Relaxed point defects in TbBiO2Cl2 (P4/nmm)

Each is one defect in a periodic cell, named by the atoms that it adds and removes. Nearby atoms may have rearranged, and its site needn't be the most stable one. Unless it was free, the lattice is the bulk crystal's, which may come from another functional.

O in place of one Bi atom (Bi15Cl32O33Tb16, charge -3), loosely relaxed in r2SCAN+rVV10:
96
Lattice="7.7851 7.7851 0 -7.7851 7.7851 0 0 0 13.961" pbc="T T T"
Cl -0.891 2.935 0.822
Cl 2.837 2.934 0.822
Cl -4.841 6.777 0.855
Cl -1.168 6.915 0.94
Cl 3.114 6.918 0.94
Cl -0.987 10.709 0.9
Cl 2.933 10.708 0.899
Cl -0.999 14.562 0.855
Tb 0.972 0.979 2.139
Tb -2.926 4.885 2.166
Tb 0.972 4.871 2.185
Tb 4.871 4.885 2.165
Tb -2.928 8.766 2.163
Tb 0.973 8.773 2.164
Tb 4.873 8.766 2.163
Tb 0.972 12.647 2.154
O -0.963 0.976 3.28
O -2.909 2.928 3.287
O 0.972 2.915 3.295
O -0.979 4.869 3.289
O 2.924 4.869 3.288
O -6.812 6.813 3.27
O -2.941 6.82 3.326
O 0.973 6.827 3.27
O 4.886 6.82 3.326
O -4.877 8.76 3.28
O -0.978 8.77 3.307
O 2.922 8.77 3.308
O -2.931 10.713 3.287
O 0.973 10.707 3.297
O -0.97 12.654 3.296
O 2.914 12.654 3.295
Bi -0.984 6.825 4.549
Bi 2.929 6.825 4.548
Bi -0.966 2.917 4.561
Bi 2.91 2.917 4.56
Bi -4.885 6.827 4.564
Bi -0.98 10.717 4.555
Bi 2.925 10.717 4.555
Bi -0.956 14.612 4.564
Cl 0.973 4.839 5.834
Cl -2.919 4.852 5.839
Cl -6.812 8.748 5.849
Cl 0.973 8.737 5.841
Cl -2.921 12.637 5.839
Cl 0.973 12.645 5.847
Cl -2.926 8.74 5.851
Cl 4.871 8.74 5.851
Cl -0.946 10.627 7.948
Cl 2.889 10.627 7.948
Cl -0.994 2.873 7.991
Cl -4.843 6.743 7.997
Cl -0.923 6.738 7.962
Cl 2.868 6.738 7.962
Cl -4.846 10.66 7.992
Cl -0.997 14.529 7.996
Bi -2.92 4.773 9.308
Bi -2.917 12.558 9.309
Bi 0.973 4.732 9.352
Bi -3.006 8.651 9.362
Bi 0.974 8.703 9.367
Bi 4.954 8.651 9.361
Bi 0.974 12.701 9.357
O 0.973 2.78 10.594
O -1.001 4.764 10.561
O 2.947 4.764 10.56
O -2.889 6.692 10.587
O 0.973 6.715 10.595
O 4.836 6.693 10.587
O -0.961 8.669 10.626
O 2.906 8.67 10.626
O 0.974 10.644 10.597
O -2.86 10.651 10.554
O 4.807 10.651 10.554
O -0.996 12.562 10.58
O 2.942 12.561 10.58
O -4.674 8.655 10.706
O 6.622 8.655 10.704
O 0.974 14.356 10.722
Tb -1.048 2.752 11.709
Tb -0.97 6.699 11.693
Tb 2.917 6.7 11.693
Tb -4.9 6.754 11.676
Tb -4.79 10.538 11.71
Tb -0.963 10.641 11.696
Tb 2.911 10.64 11.696
Tb -0.938 14.54 11.675
O 0.973 3.658 11.855
Cl -2.907 4.811 13.089
Cl -6.812 8.596 13.084
Cl -2.892 8.807 13.133
Cl 0.971 8.779 13.136
Cl 4.839 8.806 13.132
Cl 0.973 12.537 13.149
Cl -2.934 12.595 13.089
Cl 0.974 5.452 13.466

O in place of one Bi atom (Bi15Cl32O33Tb16, charge -2, atomic moments summing to 0.9 μB), loosely relaxed in r2SCAN+rVV10:
96
Lattice="7.7851 7.7851 0 -7.7851 7.7851 0 0 0 13.961" pbc="T T T"
Cl -0.898 2.919 0.792
Cl 2.844 2.919 0.793
Cl -4.784 6.745 0.863
Cl 6.73 6.745 0.862
Cl -1.104 6.86 0.915
Cl 3.05 6.86 0.915
Cl -0.957 10.698 0.896
Cl 2.903 10.698 0.896
Tb -6.811 8.73 2.136
Tb -2.927 4.858 2.169
Tb 0.974 4.853 2.16
Tb -2.914 8.734 2.165
Tb 4.861 8.734 2.165
Tb 0.973 8.756 2.17
Tb -2.911 12.642 2.169
Tb 0.973 12.619 2.16
O 0.974 2.896 3.273
O -0.969 4.841 3.279
O 2.915 4.841 3.28
O -2.924 6.795 3.32
O 0.974 6.799 3.271
O 4.871 6.795 3.32
O -4.871 8.738 3.269
O -0.972 8.745 3.306
O 2.919 8.745 3.306
O 6.818 8.738 3.269
O -2.928 10.686 3.28
O 0.974 10.687 3.312
O 4.875 10.686 3.279
O -0.971 12.633 3.301
O 2.917 12.633 3.301
O 0.974 14.575 3.265
Bi -0.963 2.889 4.544
Bi -0.98 6.791 4.542
Bi 2.928 6.791 4.542
Bi -4.874 10.674 4.544
Bi -4.878 6.801 4.557
Bi -0.983 10.693 4.559
Bi 2.931 10.693 4.559
Bi -0.959 14.586 4.557
Cl -2.9 4.833 5.848
Cl 0.974 4.804 5.848
Cl -6.812 8.73 5.845
Cl -2.938 12.619 5.848
Cl -2.918 8.722 5.862
Cl 0.973 8.724 5.855
Cl 4.865 8.723 5.863
Cl 0.973 12.651 5.853
Cl -0.962 10.672 7.931
Cl 2.906 10.672 7.932
Cl -0.895 6.721 7.976
Cl 2.84 6.721 7.976
Cl -4.813 6.76 8.001
Cl 6.757 6.761 8.002
Cl -0.971 2.876 8.068
Cl -4.869 10.662 8.067
Bi -2.94 4.828 9.298
Bi 0.972 4.901 9.309
Bi -3.004 8.709 9.338
Bi 4.95 8.709 9.338
Bi 0.972 8.786 9.324
Bi -2.901 12.613 9.298
Bi 0.972 12.768 9.324
O 0.973 6.783 10.546
O -2.809 10.699 10.527
O 4.754 10.699 10.527
O -0.927 4.786 10.635
O 2.872 4.785 10.635
O -2.883 6.726 10.583
O 4.828 6.726 10.583
O -0.95 8.724 10.59
O 2.894 8.724 10.59
O 0.972 10.696 10.558
O -0.987 12.614 10.557
O 2.931 12.613 10.557
O -4.648 8.726 10.734
O 6.592 8.726 10.735
O 0.973 14.426 10.687
O 0.972 2.814 10.795
Tb -1.214 2.811 11.75
Tb -4.909 6.795 11.666
Tb -0.972 6.777 11.685
Tb 2.917 6.777 11.685
Tb -4.626 10.596 11.75
Tb -0.927 10.689 11.685
Tb 2.871 10.689 11.685
Tb -0.931 14.58 11.666
O 0.973 3.217 12.153
Cl -2.936 4.802 13.068
Cl -2.826 8.797 13.125
Cl 0.972 8.766 13.093
Cl 4.771 8.798 13.125
Cl -2.904 12.587 13.068
Cl 0.972 12.558 13.118
Cl -6.812 8.451 13.162
Cl 0.973 5.379 13.283

Cl in place of one Tb atom (Bi16Cl33O32Tb15, charge -2), loosely relaxed in r2SCAN+rVV10:
96
Lattice="7.7851 7.7851 0 -7.7851 7.7851 0 0 0 13.961" pbc="T T T"
Cl -1.151 3.217 0.735
Cl -1.149 14.289 0.737
Cl -0.984 6.813 0.819
Cl 2.946 6.828 0.815
Cl -0.985 10.695 0.819
Cl 2.945 10.681 0.815
Cl 2.936 2.96 0.895
Cl -4.85 6.764 0.896
Cl 0.365 0.967 2.032
Tb 4.927 8.755 2.123
Tb 0.993 4.828 2.194
Tb -2.919 4.88 2.165
Tb -3.025 8.753 2.2
Tb 0.965 8.754 2.161
Tb -2.919 12.628 2.166
Tb 0.992 12.683 2.196
O -0.825 0.972 3.248
O 2.957 8.754 3.231
O -2.851 2.877 3.285
O -0.986 4.9 3.328
O 2.962 4.926 3.298
O -2.909 6.802 3.313
O 0.982 6.819 3.284
O 4.936 6.847 3.286
O -0.99 8.755 3.267
O -2.913 10.706 3.312
O 0.983 10.691 3.283
O -0.989 12.607 3.328
O 2.964 12.585 3.298
O 0.993 3.159 3.548
O -4.751 8.752 3.502
O 0.991 14.345 3.551
Bi -0.981 6.844 4.544
Bi 2.973 6.819 4.507
Bi -0.98 10.667 4.543
Bi 2.976 10.691 4.505
Bi -0.887 3.049 4.624
Bi -4.897 6.861 4.575
Bi -4.894 10.642 4.576
Bi -0.889 14.455 4.625
Cl -2.879 4.834 5.942
Cl 0.99 8.756 5.893
Cl 4.917 8.754 5.864
Cl -2.878 12.675 5.942
Cl 0.932 4.973 6.032
Cl -6.803 8.756 5.971
Cl -2.826 8.754 6.009
Cl 0.931 12.532 6.036
Cl -0.98 2.908 8.078
Cl 2.914 2.931 8.061
Cl -4.872 6.793 8.061
Cl -0.987 6.823 8.106
Cl 2.931 6.832 8.078
Cl 6.806 6.816 8.077
Cl -0.986 10.686 8.106
Cl 2.931 10.677 8.079
Bi 0.959 0.97 9.404
Bi -2.934 4.868 9.406
Bi 0.957 4.865 9.391
Bi 4.85 4.858 9.406
Bi -2.933 8.754 9.387
Bi 0.962 8.752 9.415
Bi 4.854 8.752 9.408
Bi 0.956 12.646 9.39
O 0.959 2.926 10.64
O 2.901 4.859 10.628
O -2.938 6.818 10.642
O -4.876 8.755 10.638
O 6.799 8.755 10.648
O -2.937 10.692 10.642
O 2.9 12.65 10.626
O 0.959 14.584 10.639
O -0.983 4.864 10.662
O 0.961 6.813 10.661
O 4.86 6.808 10.665
O -0.986 8.755 10.666
O 2.916 8.755 10.675
O 0.962 10.695 10.659
O 4.859 10.7 10.664
O -0.983 12.645 10.662
Tb -0.973 2.915 11.794
Tb 2.896 2.906 11.796
Tb -4.889 6.817 11.796
Tb -0.997 6.807 11.784
Tb 2.909 6.791 11.782
Tb -0.996 10.701 11.785
Tb 2.909 10.719 11.783
Tb -0.973 14.594 11.793
Cl 0.952 0.97 13.033
Cl 4.766 4.777 12.999
Cl -3.02 4.95 12.999
Cl 1.009 4.88 13.066
Cl -2.962 8.754 13.083
Cl 0.966 8.755 13.092
Cl 4.916 8.752 13.098
Cl 1.008 12.628 13.065

Cl in place of one Tb atom (Bi16Cl33O32Tb15, charge -4), loosely relaxed in r2SCAN+rVV10:
96
Lattice="7.7851 7.7851 0 -7.7851 7.7851 0 0 0 13.961" pbc="T T T"
Cl 3.094 3.433 0.609
Cl -4.703 6.329 0.642
Cl -1.024 6.798 0.794
Cl 2.923 6.86 0.764
Cl -1.019 10.723 0.789
Cl 2.922 10.661 0.765
Cl -1.005 2.94 0.87
Cl 6.791 6.796 0.877
Cl -5.973 8.792 1.727
Tb 0.872 8.749 2.147
Tb -2.941 4.809 2.163
Tb 0.955 4.757 2.215
Tb 4.848 4.911 2.162
Tb 4.961 8.753 2.184
Tb 0.955 12.736 2.208
Tb -3.393 8.747 2.282
O 0.918 6.807 3.247
O -1.094 8.751 3.247
O 2.881 8.75 3.221
O 0.918 10.691 3.246
O -1.023 4.866 3.29
O 2.909 4.94 3.296
O -3.03 6.75 3.293
O 4.838 6.828 3.303
O -3.031 10.749 3.286
O 4.833 10.676 3.304
O -1.019 12.639 3.289
O 2.906 12.561 3.3
O 6.699 8.755 3.477
O 0.981 3.118 3.601
O 0.988 14.396 3.577
O -4.53 8.745 4.092
Bi -1.074 6.821 4.478
Bi 2.882 6.83 4.496
Bi -1.075 10.677 4.478
Bi 2.877 10.665 4.495
Bi -0.948 2.851 4.567
Bi 6.846 6.868 4.559
Bi 2.844 2.978 4.708
Bi -4.944 6.728 4.707
Cl 0.938 8.752 5.882
Cl -2.918 4.827 5.985
Cl 4.866 4.899 5.98
Cl 4.761 8.753 6.006
Cl 0.938 12.487 6.046
Cl 0.883 0.972 6.076
Cl 0.943 5.028 6.054
Cl -2.612 8.759 6.209
Cl -0.977 2.946 8.065
Cl -4.846 6.822 8.063
Cl 2.91 6.837 8.1
Cl -4.848 10.701 8.066
Cl 2.908 10.683 8.098
Cl -0.979 14.576 8.064
Cl -0.943 6.788 8.153
Cl -0.941 10.734 8.153
Bi 4.868 8.763 9.348
Bi -2.907 4.862 9.389
Bi 0.975 4.888 9.367
Bi -6.805 8.762 9.37
Bi -2.892 8.763 9.391
Bi 0.977 8.763 9.428
Bi 0.976 12.639 9.363
Bi -2.904 12.664 9.389
O 0.985 2.939 10.592
O -0.96 4.862 10.603
O -6.798 6.799 10.591
O 4.873 6.836 10.604
O -4.85 8.761 10.601
O 6.797 8.763 10.569
O 4.873 10.689 10.608
O -0.955 12.662 10.6
O -4.856 4.865 10.651
O 2.93 4.874 10.653
O -2.918 6.808 10.655
O 0.983 6.821 10.665
O -0.971 8.763 10.69
O 2.923 8.762 10.662
O -2.917 10.717 10.656
O 0.983 10.703 10.665
Tb -0.949 2.903 11.758
Tb 2.907 2.914 11.764
Tb -4.877 6.825 11.767
Tb -0.976 6.79 11.79
Tb 2.947 6.81 11.778
Tb 6.839 6.838 11.757
Tb -0.975 10.736 11.789
Tb 2.946 10.715 11.778
Cl 0.929 0.974 12.86
Cl -2.785 4.733 12.943
Cl 5.019 5.018 12.937
Cl 0.884 4.896 13.012
Cl 4.919 8.76 13.034
Cl 0.898 12.63 13.013
Cl -3.039 8.759 13.09
Cl 0.939 8.76 13.078

Cl in place of one Tb atom (Bi16Cl33O32Tb15, charge -1, atomic moments summing to 0.9 μB), loosely relaxed in r2SCAN+rVV10:
96
Lattice="7.7851 7.7851 0 -7.7851 7.7851 0 0 0 13.961" pbc="T T T"
Cl -1.081 3.032 0.822
Cl -0.977 6.795 0.824
Cl 2.931 6.824 0.823
Cl -0.979 10.711 0.824
Cl 2.933 10.683 0.823
Cl -1.069 14.488 0.829
Cl 2.944 2.974 0.874
Cl -4.842 6.752 0.876
Tb -2.923 4.86 2.148
Tb 4.862 4.865 2.148
Tb -2.993 8.753 2.145
Tb 0.962 8.755 2.135
Tb 4.88 8.755 2.1
Tb 0.978 4.855 2.151
Tb 0.979 12.66 2.159
Cl 0.616 1.006 2.605
O -0.99 8.754 3.248
O 2.933 8.754 3.236
O -0.89 0.974 3.264
O -2.874 2.878 3.301
O -0.991 4.899 3.322
O 2.938 4.903 3.285
O -2.909 6.798 3.287
O 0.972 6.819 3.266
O 4.912 6.847 3.296
O -2.911 10.709 3.289
O 0.973 10.689 3.269
O -0.996 12.603 3.319
O 2.945 12.598 3.286
O -4.734 8.756 3.43
O 0.955 3.131 3.499
O 0.956 14.359 3.503
Bi 2.942 6.818 4.502
Bi -4.879 6.856 4.544
Bi -0.99 6.854 4.526
Bi -0.987 10.656 4.529
Bi 2.934 10.689 4.505
Bi -4.854 10.648 4.555
Bi -0.986 3.101 4.683
Bi -0.954 14.407 4.669
Cl -2.888 4.847 5.928
Cl -6.81 8.753 5.921
Cl 0.984 8.752 5.877
Cl 4.893 8.756 5.862
Cl -2.893 12.655 5.925
Cl 0.921 4.916 5.959
Cl -2.86 8.757 5.965
Cl 0.919 12.571 5.979
Cl -0.978 2.911 8.055
Cl 2.917 2.927 8.052
Cl -4.866 6.795 8.051
Cl -0.983 6.817 8.084
Cl 2.921 6.812 8.058
Cl 6.805 6.811 8.056
Cl -0.986 10.688 8.089
Cl 2.923 10.694 8.062
Bi -2.929 4.869 9.414
Bi 0.964 4.863 9.397
Bi 4.858 4.857 9.414
Bi -6.814 8.753 9.403
Bi -2.93 8.755 9.398
Bi 0.961 8.754 9.403
Bi 4.863 8.754 9.397
Bi 0.964 12.649 9.396
O 0.966 2.925 10.639
O 2.908 4.857 10.649
O -4.869 8.755 10.647
O 6.8 8.755 10.637
O 2.907 12.651 10.648
O 0.966 14.585 10.64
O -0.976 4.858 10.658
O -2.934 6.813 10.657
O 0.967 6.811 10.656
O 4.864 6.812 10.654
O -0.981 8.755 10.662
O 2.914 8.755 10.653
O -2.934 10.696 10.659
O 0.967 10.698 10.656
O 4.864 10.697 10.654
O -0.976 12.651 10.658
Tb -0.967 2.905 11.797
Tb 2.897 2.905 11.806
Tb -4.888 6.819 11.805
Tb -0.986 6.803 11.778
Tb 2.918 6.802 11.774
Tb 6.818 6.819 11.797
Tb -0.986 10.706 11.779
Tb 2.917 10.708 11.775
Cl 0.952 0.971 13.038
Cl 4.835 4.843 13.043
Cl -2.954 4.885 13.04
Cl 0.978 4.868 13.083
Cl -2.942 8.753 13.093
Cl 0.965 8.754 13.094
Cl 4.871 8.753 13.08
Cl 0.978 12.641 13.082

Cl in place of one Tb atom (Bi16Cl33O32Tb15, charge -3, atomic moments summing to 0.8 μB), relaxed in r2SCAN+rVV10:
96
Lattice="7.7851 7.7851 0 -7.7851 7.7851 0 0 0 13.961" pbc="T T T"
Cl 3.067 3.376 0.663
Cl -4.715 6.357 0.665
Cl -1.037 6.827 0.806
Cl 2.925 6.844 0.793
Cl -1.035 10.691 0.806
Cl 2.925 10.673 0.793
Cl -0.997 2.955 0.881
Cl -0.997 14.562 0.881
Cl -6.049 8.758 1.817
Tb -2.928 4.824 2.17
Tb 0.963 4.794 2.206
Tb 4.857 4.904 2.169
Tb -3.159 8.755 2.208
Tb 0.925 8.757 2.156
Tb 4.966 8.757 2.193
Tb 0.963 12.718 2.206
O -1.06 8.756 3.238
O 2.908 8.757 3.248
O -1.011 4.891 3.296
O 2.924 4.919 3.322
O -2.997 6.793 3.288
O 0.942 6.816 3.263
O 4.848 6.821 3.31
O -2.997 10.719 3.286
O 0.941 10.697 3.263
O 4.848 10.693 3.31
O -1.011 12.623 3.296
O 2.923 12.595 3.321
O 6.707 8.757 3.481
O 0.98 3.126 3.562
O 0.98 14.387 3.56
O -4.76 8.755 3.72
Bi -1.038 6.814 4.497
Bi 2.91 6.837 4.522
Bi -1.039 10.698 4.496
Bi 2.91 10.676 4.522
Bi -0.933 2.855 4.568
Bi 6.853 6.872 4.567
Bi 2.849 2.992 4.656
Bi -4.937 6.734 4.657
Cl 0.933 8.758 5.884
Cl 0.929 0.973 6.043
Cl -2.925 4.848 5.963
Cl 4.859 4.882 5.962
Cl 0.961 5.008 6.036
Cl -2.841 8.758 6.009
Cl 4.769 8.758 6.003
Cl 0.96 12.508 6.036
Cl -0.975 2.935 8.065
Cl 2.922 2.925 8.075
Cl -4.863 6.808 8.075
Cl -0.983 6.828 8.105
Cl 2.914 6.835 8.098
Cl -0.984 10.69 8.105
Cl 2.914 10.684 8.098
Cl -0.976 14.582 8.065
Bi -2.912 4.86 9.391
Bi 0.979 4.879 9.374
Bi 4.873 4.874 9.391
Bi -6.808 8.76 9.386
Bi -2.908 8.759 9.398
Bi 0.971 8.76 9.417
Bi 4.869 8.76 9.367
Bi 0.978 12.641 9.374
O -0.974 0.974 10.611
O 0.981 2.936 10.617
O -0.963 4.864 10.605
O 4.873 6.828 10.621
O -4.857 8.759 10.622
O 4.873 10.691 10.621
O -0.963 12.655 10.605
O 0.981 14.582 10.616
O 2.921 4.874 10.656
O -2.923 6.81 10.66
O 0.976 6.822 10.656
O -0.985 8.76 10.686
O 2.921 8.76 10.66
O -2.922 10.708 10.659
O 0.976 10.698 10.657
O 2.921 12.645 10.655
Tb -0.955 2.909 11.775
Tb 2.907 2.918 11.775
Tb -4.878 6.816 11.776
Tb -0.974 6.79 11.784
Tb 2.937 6.814 11.778
Tb -0.974 10.73 11.785
Tb 2.937 10.705 11.778
Tb -0.955 14.61 11.775
Cl -2.795 4.747 12.96
Cl 0.889 4.911 13.034
Cl -6.804 8.759 12.957
Cl 0.891 12.609 13.034
Cl -2.795 12.77 12.961
Cl -3.053 8.76 13.118
Cl 0.951 8.759 13.084
Cl 4.912 8.759 13.055

Cl in place of one Tb atom (Bi16Cl33O32Tb15, charge +1, atomic moments summing to 0.9 μB), loosely relaxed in r2SCAN+rVV10:
96
Lattice="7.7851 7.7851 0 -7.7851 7.7851 0 0 0 13.961" pbc="T T T"
Cl -1.032 2.961 0.879
Cl 2.953 2.955 0.887
Cl 6.74 6.743 0.873
Cl -4.826 6.755 0.879
Cl -1.003 6.784 0.854
Cl 2.947 6.803 0.856
Cl -0.983 10.735 0.855
Cl 2.926 10.715 0.855
Tb 0.971 4.786 2.113
Tb -2.93 4.857 2.135
Tb 4.859 4.861 2.144
Tb 0.964 8.75 2.082
Tb 4.895 8.749 2.107
Tb -3.001 8.757 2.113
Tb 0.962 12.681 2.105
Cl 0.803 0.803 2.979
O 0.969 6.8 3.228
O -0.987 8.755 3.226
O 2.921 8.755 3.226
O 0.969 10.708 3.226
O -0.803 0.925 3.304
O -2.885 2.884 3.299
O -4.904 4.903 3.299
O -0.974 4.875 3.319
O 2.907 4.858 3.301
O -2.913 6.814 3.321
O 4.885 6.833 3.338
O -6.862 6.985 3.303
O -2.928 10.693 3.3
O -0.954 12.671 3.337
O 0.937 2.936 3.406
O -4.854 8.724 3.403
Bi 2.863 6.839 4.496
Bi -0.924 6.863 4.509
Bi -0.948 10.649 4.496
Bi 2.898 10.684 4.489
Bi 2.913 2.914 4.571
Bi -0.986 3.095 4.675
Bi -4.692 6.799 4.676
Bi 6.607 6.61 4.817
Cl 4.884 8.732 5.839
Cl 0.978 8.765 5.839
Cl 0.945 12.671 5.838
Cl 0.964 0.966 5.933
Cl -2.911 4.877 5.892
Cl 0.932 4.865 5.889
Cl 4.877 4.878 5.916
Cl -2.921 8.719 5.887
Cl -0.992 2.925 8.024
Cl 2.929 2.933 8.023
Cl -4.864 6.797 8.024
Cl -0.974 6.813 8.043
Cl 2.906 6.803 8.029
Cl 6.799 6.802 8.022
Cl -0.984 10.694 8.029
Cl 2.917 10.706 8.018
Bi 0.974 0.976 9.419
Bi -2.923 4.865 9.422
Bi 0.968 4.865 9.408
Bi 4.855 4.857 9.429
Bi -2.923 8.756 9.407
Bi 0.966 8.754 9.394
Bi 4.857 8.759 9.4
Bi 0.971 12.644 9.4
O -4.864 8.757 10.649
O 2.913 8.756 10.65
O 6.799 8.756 10.638
O 0.969 14.587 10.639
O 0.969 2.922 10.65
O -0.974 4.856 10.662
O 2.91 4.857 10.661
O -2.931 6.814 10.662
O 0.969 6.812 10.654
O 4.866 6.816 10.658
O -0.975 8.757 10.653
O -2.931 10.697 10.661
O 0.969 10.701 10.65
O 4.866 10.696 10.655
O -0.971 12.654 10.657
O 2.908 12.654 10.654
Tb -0.964 2.899 11.803
Tb 2.899 2.901 11.811
Tb -4.888 6.823 11.802
Tb -0.983 6.804 11.774
Tb 2.92 6.806 11.773
Tb 6.822 6.825 11.796
Tb -0.982 10.708 11.772
Tb 2.919 10.706 11.769
Cl 0.959 0.962 13.071
Cl -2.931 4.857 13.074
Cl 0.972 4.868 13.112
Cl 4.851 4.854 13.073
Cl -2.919 8.76 13.112
Cl 0.965 8.754 13.116
Cl 4.856 8.76 13.111
Cl 0.972 12.644 13.11

Cl in place of one Bi atom (Bi15Cl33O32Tb16, charge -2), relaxed in r2SCAN+rVV10:
96
Lattice="7.7851 7.7851 0 -7.7851 7.7851 0 0 0 13.961" pbc="T T T"
Cl -4.866 6.819 0.845
Cl 6.812 6.818 0.846
Cl -0.99 2.906 0.872
Cl -0.903 6.725 0.868
Cl 2.849 6.726 0.868
Cl -4.85 10.69 0.871
Cl -0.961 10.716 0.912
Cl 2.908 10.715 0.912
Tb 0.973 0.972 2.163
Tb -2.917 4.855 2.179
Tb 0.973 4.855 2.185
Tb 0.973 8.745 2.175
Tb -2.915 8.762 2.169
Tb 4.861 8.761 2.169
Tb -2.922 12.64 2.178
Tb 0.973 12.642 2.165
O -0.975 0.977 3.291
O 0.973 2.91 3.307
O -0.975 4.852 3.308
O 2.921 4.852 3.308
O -6.812 6.814 3.28
O -2.918 6.811 3.278
O 0.973 6.802 3.311
O 4.865 6.811 3.279
O -0.969 8.748 3.295
O 2.915 8.748 3.295
O -4.864 8.762 3.291
O -2.912 10.699 3.309
O 0.973 10.698 3.31
O 4.859 10.698 3.309
O -0.969 12.653 3.296
O 2.915 12.653 3.296
Bi -0.972 2.903 4.578
Bi -4.873 6.81 4.559
Bi -0.982 6.805 4.557
Bi 2.928 6.805 4.556
Bi -4.867 10.688 4.578
Bi -0.971 10.708 4.565
Bi 2.917 10.708 4.564
Bi -0.966 14.595 4.56
Cl -2.976 4.919 5.826
Cl -2.863 12.705 5.827
Cl 0.973 0.997 5.885
Cl 0.972 4.846 5.871
Cl -2.909 8.728 5.863
Cl 4.854 8.728 5.863
Cl 0.974 8.756 5.872
Cl 0.974 12.671 5.87
Cl -1.214 3.076 7.916
Cl -4.628 10.865 7.916
Cl -0.935 6.804 8.012
Cl 2.879 6.804 8.012
Cl -0.959 10.703 8.024
Cl 2.903 10.703 8.025
Cl -4.848 6.806 8.094
Cl 6.792 6.808 8.092
Cl 0.974 1.475 9.335
Bi 0.973 4.916 9.27
Bi -2.951 4.848 9.356
Bi 0.971 8.826 9.388
Bi -2.887 12.632 9.358
Bi -2.994 8.74 9.454
Bi 4.942 8.74 9.453
Bi 0.972 12.787 9.457
O 0.973 2.745 10.469
O -0.896 4.815 10.611
O 2.84 4.815 10.611
O 0.973 6.812 10.586
O -2.944 2.966 10.66
O -2.871 6.747 10.656
O 4.816 6.747 10.656
O -0.978 8.755 10.656
O 2.922 8.756 10.655
O 0.973 10.7 10.672
O -2.896 10.751 10.661
O -0.989 12.626 10.665
O 2.935 12.626 10.664
O -4.579 8.752 10.909
O 6.525 8.753 10.907
O 0.973 14.423 10.859
Tb -0.958 6.782 11.726
Tb 2.905 6.782 11.726
Tb -1.017 2.892 11.769
Tb -4.876 6.81 11.781
Tb -4.822 10.677 11.769
Tb -0.966 10.704 11.777
Tb 2.911 10.704 11.778
Tb -0.965 14.595 11.78
Cl 0.973 4.755 13.037
Cl 0.972 1.021 13.109
Cl -2.902 4.847 13.128
Cl 4.846 4.846 13.128
Cl 0.973 8.73 13.127
Cl -2.761 8.743 13.225
Cl 4.708 8.744 13.224
Cl 0.974 12.555 13.196

Cl in place of one Bi atom (Bi15Cl33O32Tb16, charge -4), loosely relaxed in r2SCAN+rVV10:
96
Lattice="7.7851 7.7851 0 -7.7851 7.7851 0 0 0 13.961" pbc="T T T"
Cl -0.922 2.948 0.871
Cl 2.868 2.952 0.87
Cl -4.806 6.781 0.872
Cl 6.751 6.784 0.873
Cl -1.037 6.859 0.946
Cl 2.98 6.855 0.947
Cl -0.959 10.729 0.928
Cl 2.901 10.733 0.928
Tb 0.97 0.992 2.16
Tb -2.925 4.894 2.181
Tb 0.971 4.91 2.181
Tb 4.866 4.893 2.182
Tb -2.905 8.776 2.17
Tb 0.971 8.775 2.187
Tb 4.846 8.776 2.171
Tb 0.971 12.656 2.156
O -6.815 6.825 3.248
O -0.981 1.001 3.265
O -2.931 2.941 3.293
O 0.971 2.947 3.29
O -4.879 4.884 3.296
O -0.978 4.885 3.301
O 2.92 4.883 3.301
O -2.928 6.839 3.304
O 0.971 6.836 3.314
O 4.871 6.837 3.306
O -4.863 8.788 3.263
O -0.97 8.779 3.321
O 2.912 8.778 3.322
O -2.912 10.725 3.294
O 0.972 10.72 3.321
O -0.964 12.667 3.296
Bi -0.97 2.932 4.556
Bi 2.912 2.931 4.554
Bi -4.875 6.837 4.554
Bi -0.988 6.836 4.581
Bi 2.93 6.835 4.582
Bi 6.818 6.836 4.554
Bi -0.978 10.735 4.57
Bi 2.919 10.735 4.57
Cl 0.97 1.003 5.76
Cl -3.017 4.982 5.77
Cl 4.951 4.969 5.774
Cl -2.911 8.726 5.824
Cl 4.854 8.723 5.823
Cl 0.973 12.682 5.847
Cl 0.974 4.846 5.86
Cl 0.973 8.753 5.863
Cl -1.404 3.116 7.73
Cl -4.449 10.882 7.759
Cl -4.863 6.764 8.038
Cl -0.982 6.792 7.998
Cl 2.933 6.792 8
Cl -0.932 10.678 7.98
Cl 2.88 10.678 7.981
Cl -0.979 14.538 8.033
Cl 0.948 1.618 8.909
Bi 0.975 4.149 9.391
Bi -2.949 4.821 9.363
Bi -3.011 8.707 9.449
Bi 0.979 8.655 9.382
Bi -2.886 12.6 9.363
Bi 0.977 12.739 9.434
Bi 4.972 8.704 9.455
O -1.013 4.73 10.586
O 2.967 4.73 10.59
O 0.978 6.819 10.64
O -0.992 8.699 10.642
O 2.948 8.699 10.639
O 0.978 10.635 10.644
O -2.855 10.692 10.63
O 4.812 10.695 10.626
O -2.905 6.735 10.655
O 4.858 6.73 10.653
O -0.964 12.592 10.67
O 2.914 12.595 10.671
O 0.974 14.418 10.796
O -4.623 8.741 10.887
O 6.567 8.735 10.905
O 0.978 3.154 11.294
Tb -0.93 6.692 11.656
Tb 2.884 6.691 11.658
Tb -0.942 10.646 11.735
Tb 2.9 10.648 11.733
Tb -4.902 6.801 11.751
Tb -0.932 14.578 11.758
Tb -1.055 2.845 11.871
Tb -4.775 10.629 11.871
Cl -2.9 4.83 13.146
Cl -2.935 12.616 13.147
Cl -6.809 8.626 13.218
Cl -2.817 8.804 13.232
Cl 0.974 8.764 13.175
Cl 4.755 8.806 13.235
Cl 0.97 12.574 13.202
Cl 0.97 5.169 13.287
